Relaxed structures from a DFT study of one Al atom on free-standing monolayer 1H-MoS2 with O in place of both S atoms of one column

They can include metastable forms and reference structures, such as a clean host or a free molecule. Learned potentials proposed many of the starting structures, and made any amorphous part.

A slab (AlMo27O2S52, net moment 1 μB), relaxed in r2SCAN+rVV10:
82
Lattice="14.2758 8.2421 0 -14.2758 8.2421 0 0 0 17" pbc="T T F"
S -4.75 2.764 6.247
S 4.762 2.758 6.247
S -9.534 5.526 6.249
S -6.346 5.517 6.247
S -3.165 5.49 6.248
S 0.009 5.484 6.248
S 3.176 5.492 6.247
S 6.359 5.515 6.246
S 9.549 5.524 6.248
S -7.945 8.266 6.247
S -4.751 8.26 6.245
S -1.578 8.252 6.246
S 1.592 8.253 6.244
S 4.765 8.26 6.245
S 7.957 8.27 6.248
S -6.332 11.012 6.244
S -3.149 11.021 6.248
S 0.011 11.014 6.248
S 3.164 11.023 6.247
S 6.343 11.012 6.247
S -1.563 2.711 6.253
S 1.577 2.697 6.254
S -11.164 8.28 6.257
S 11.165 8.273 6.254
S -1.528 13.804 6.254
S 1.541 13.804 6.257
O 0.013 0.014 6.705
Mo -1.489 0.881 7.79
Mo 1.507 0.885 7.815
Mo 0.021 3.646 7.806
Mo -6.342 3.683 7.801
Mo -3.169 3.654 7.802
Mo 3.173 3.653 7.803
Mo 6.354 3.681 7.798
Mo -11.128 6.446 7.805
Mo -7.939 6.436 7.799
Mo -4.751 6.424 7.798
Mo -1.577 6.413 7.799
Mo 1.59 6.415 7.798
Mo 4.765 6.423 7.797
Mo 7.952 6.435 7.798
Mo 11.147 6.434 7.807
Mo -9.534 9.177 7.805
Mo -6.344 9.177 7.797
Mo -3.161 9.179 7.797
Mo 0.008 9.174 7.799
Mo 3.175 9.181 7.797
Mo 6.355 9.178 7.798
Mo 9.544 9.191 7.802
Mo -4.742 11.932 7.798
Mo -1.559 11.943 7.803
Mo 1.58 11.944 7.805
Mo 4.752 11.932 7.799
Mo 0.006 14.769 7.817
O -0.01 0.027 9.064
S 3.178 5.499 9.349
S 6.358 5.516 9.349
S -4.751 8.261 9.349
S -1.579 8.253 9.349
S 4.765 8.259 9.349
S -3.154 11.015 9.35
S -1.554 2.713 9.365
S 1.587 2.715 9.365
S -4.759 2.769 9.361
S 4.77 2.763 9.356
S -9.528 5.523 9.353
S -6.346 5.52 9.351
S -3.165 5.496 9.35
S 0.01 5.493 9.352
S 9.541 5.519 9.352
S -11.149 8.275 9.359
S -7.938 8.264 9.353
S 1.593 8.253 9.35
S 7.951 8.268 9.351
S 11.167 8.265 9.365
S -6.332 11.011 9.35
S 0.01 11.005 9.357
S 3.169 11.017 9.353
S 6.341 11.011 9.351
S -1.539 13.786 9.366
S 1.554 13.793 9.36
Al -0.648 0.395 10.756

A slab (AlMo27O2S52, net moment 1 μB), relaxed in r2SCAN+rVV10:
82
Lattice="14.2758 8.2421 0 -14.2758 8.2421 0 0 0 17" pbc="T T F"
S 1.663 2.669 6.937
S -1.544 2.795 6.945
S 6.254 5.401 6.929
S -9.447 5.466 6.942
S -6.279 5.457 6.949
S 0.024 5.493 6.95
S 3.143 5.453 6.942
S -3.119 5.681 6.868
S 7.648 8.085 6.855
S 10.805 8.128 6.889
S -10.986 8.194 6.908
S -7.859 8.204 6.936
S 4.655 8.202 6.938
S -4.717 8.29 6.944
S -1.548 8.325 6.936
S 1.563 8.253 6.938
S -9.494 10.929 6.94
S -6.332 10.971 6.937
S 3.19 10.992 6.942
S 6.368 10.962 6.95
S -3.126 11.055 6.948
S 0.025 11.056 6.945
S 1.66 13.752 6.926
S 9.458 5.459 6.957
S 9.627 10.91 7.006
S -1.5 13.878 6.974
O -13.978 8.169 7.307
Al -0.689 0.826 8.502
Mo 0.116 3.643 8.5
Mo 3.202 3.611 8.5
Mo -3.068 4.013 8.5
Mo 7.783 6.322 8.5
Mo -11.018 6.393 8.501
Mo -7.859 6.38 8.5
Mo 1.581 6.414 8.5
Mo 4.7 6.359 8.5
Mo 11.047 6.394 8.5
Mo -4.709 6.459 8.5
Mo -1.552 6.503 8.5
Mo 9.088 8.87 8.5
Mo -12.496 9.066 8.501
Mo -9.44 9.1 8.501
Mo 6.225 9.102 8.5
Mo -6.309 9.157 8.5
Mo -3.13 9.219 8.5
Mo 0.018 9.218 8.5
Mo 3.128 9.156 8.5
Mo 11.33 9.792 8.5
Mo -7.941 11.844 8.5
Mo -4.761 11.894 8.5
Mo 1.629 11.934 8.501
Mo 4.793 11.884 8.5
Mo 7.97 11.867 8.5
Mo -1.538 11.996 8.501
Mo 0.192 14.728 8.501
O -13.978 8.169 9.696
S 9.457 5.459 10.044
S 9.627 10.91 9.995
S -1.501 13.878 10.027
S 1.663 2.669 10.064
S -1.544 2.794 10.055
S 6.254 5.401 10.071
S -9.446 5.466 10.059
S -6.279 5.457 10.051
S 0.024 5.493 10.051
S 3.143 5.453 10.059
S -3.119 5.681 10.133
S 7.648 8.085 10.145
S 10.805 8.128 10.112
S -10.985 8.194 10.094
S -7.858 8.204 10.064
S 4.655 8.202 10.062
S -4.717 8.29 10.057
S -1.548 8.325 10.065
S 1.563 8.253 10.062
S -9.493 10.929 10.061
S -6.332 10.971 10.063
S 3.19 10.992 10.059
S 6.368 10.962 10.051
S -3.126 11.055 10.053
S 0.025 11.056 10.056
S 1.66 13.751 10.076
